Relaxed structures: La0.5Bi0.5Al0.25Sc0.75O3/KTaO3 on SrTiO3(001)

Each layer is strained to the substrate's lattice, and an alloy is one ordered cell. In a superlattice, the layers' middles were held while the interfaces relaxed.

Bulk La0.5Bi0.5Al0.25Sc0.75O3, strained in its (001) plane, started from a⁻a⁻c⁻ tilts (La0.5Bi0.5Al0.25Sc0.75O3), relaxed in r2SCAN:
{"group": "P-1", "cell": {"a": 5.524, "b": 5.524, "c": 8.197, "alpha": 90.31, "beta": 90.97, "gamma": 90.0}, "sites": [["Al", "1a", 0, 0, 0], ["Bi", "2i", 0.4522, 0.9984, 0.2351], ["La", "2i", 0.0134, 0.4869, 0.2458], ["O", "2i", 0.0346, 0.9254, 0.2368], ["O", "2i", 0.184, 0.6848, 0.5338], ["O", "2i", 0.2176, 0.74, 0.9613], ["O", "2i", 0.2551, 0.2209, 0.0393], ["O", "2i", 0.3027, 0.1956, 0.445], ["O", "2i", 0.4839, 0.5812, 0.2492], ["Sc", "1b", 0, 0, 0.5], ["Sc", "1e", 0.5, 0.5, 0], ["Sc", "1h", 0.5, 0.5, 0.5]]}

A superlattice of the two layers (3 Al, 6 Bi, 11 K, 7 La, 72 O, 10 Sc and 11 Ta atoms), relaxed in r2SCAN:
120
Lattice="5.524 0 0 0 5.524 0 0.0825 -0.0244 48.5253" pbc="T T T"
Sc 2.753 2.792 0.042
O 4.468 3.885 0.025
Ta 5.475 0.014 0.066
O 0.095 0.028 1.992
K 5.518 2.743 2.065
O 2.683 2.754 2.094
K 2.767 5.499 2.057
O 4.158 1.376 4.022
Ta 2.76 2.754 4.008
O 4.146 4.153 4.01
O 1.386 1.362 4.084
O 1.367 4.137 4.073
Ta 0.009 5.519 4.085
K 2.765 -0.003 6.05
K 5.524 2.76 6.05
O 5.508 5.52 6.043
O 2.775 2.764 6.061
Ta 5.524 0 8.043
O 1.379 1.383 8.043
O 4.141 1.379 8.044
Ta 2.762 2.762 8.043
O 1.383 4.145 8.043
O 4.145 4.141 8.044
K 2.762 0 10.054
O 5.525 0 10.054
O 2.761 2.762 10.054
K 5.524 2.762 10.054
Ta 5.524 0 12.065
O 1.379 1.383 12.066
O 4.141 1.379 12.064
Ta 2.762 2.762 12.065
O 1.383 4.145 12.066
O 4.145 4.141 12.064
K 2.762 0 14.076
O 5.523 0 14.076
O 2.763 2.762 14.076
K 5.524 2.762 14.076
Ta 5.522 0.004 16.1
O 1.369 1.391 16.071
O 4.132 1.378 16.091
Ta 2.755 2.764 16.069
O 4.143 4.138 16.106
O 1.384 4.15 16.076
O 0.031 0.014 18.102
K 2.752 0.01 18.068
O 2.714 2.742 18.097
K 5.513 2.775 18.069
O 4.279 1.521 20.069
Ta 2.766 2.769 20.098
O 3.951 4.324 20.074
Ta 5.503 -0.003 20.159
O 1.24 4.01 20.157
O 1.564 1.188 20.293
O 2.891 2.818 22.045
O 5.334 5.467 22.09
K 5.54 2.764 22.257
La 2.764 0.017 22.37
O 1.315 1.343 23.944
O 1.542 4.358 23.994
Sc 2.766 2.721 24.15
Al 0.079 5.499 24.227
O 4.082 1.109 24.272
O 4.373 4.068 24.479
Bi 5.563 2.607 26.032
O 0.381 0.173 26.133
La 2.834 5.373 26.144
O 2.294 2.795 26.186
O 4.524 3.784 27.708
O 3.788 0.988 27.955
Sc 5.544 -0.006 28.228
Sc 2.808 2.755 28.219
O 1.78 4.494 28.477
O 1.107 1.68 28.721
La 2.731 0.167 30.265
O 3.319 2.702 30.263
Bi 0.064 2.94 30.336
O 5.126 5.352 30.349
O 1.118 1.536 31.899
O 1.575 4.418 31.987
Al 5.556 -0.009 32.276
Sc 2.794 2.753 32.276
O 4.013 1.087 32.564
O 4.469 3.97 32.652
O 0.468 0.154 34.207
Bi 5.532 2.557 34.209
O 2.274 2.809 34.292
La 2.857 5.337 34.282
O 4.493 3.824 35.835
O 3.831 1.015 36.048
Sc 5.568 -0.013 36.338
Sc 2.806 2.749 36.338
O 1.781 4.483 36.628
O 1.12 1.674 36.841
La 2.756 0.161 38.394
O 3.339 2.689 38.384
Bi 0.081 2.941 38.467
O 5.145 5.344 38.469
O 1.146 1.525 40.008
O 1.591 4.407 40.092
Al 5.573 -0.016 40.369
Sc 2.817 2.746 40.375
O 4.037 1.087 40.661
O 4.482 3.97 40.76
O 0.476 0.138 42.271
Bi 5.555 2.552 42.301
O 2.301 2.803 42.372
La 2.87 5.335 42.36
O 4.552 3.782 43.971
O 3.856 1.009 44.123
Sc 0.083 -0.009 44.348
Sc 2.801 2.744 44.401
O 1.829 4.504 44.628
O 1.14 1.661 44.853
La 2.759 0.181 46.416
O 3.3 2.706 46.433
Bi 5.5 2.98 46.471
O 5.227 5.316 46.451
O 1.204 1.517 48.098
O 1.652 4.396 48.19
O 3.988 1.055 48.513
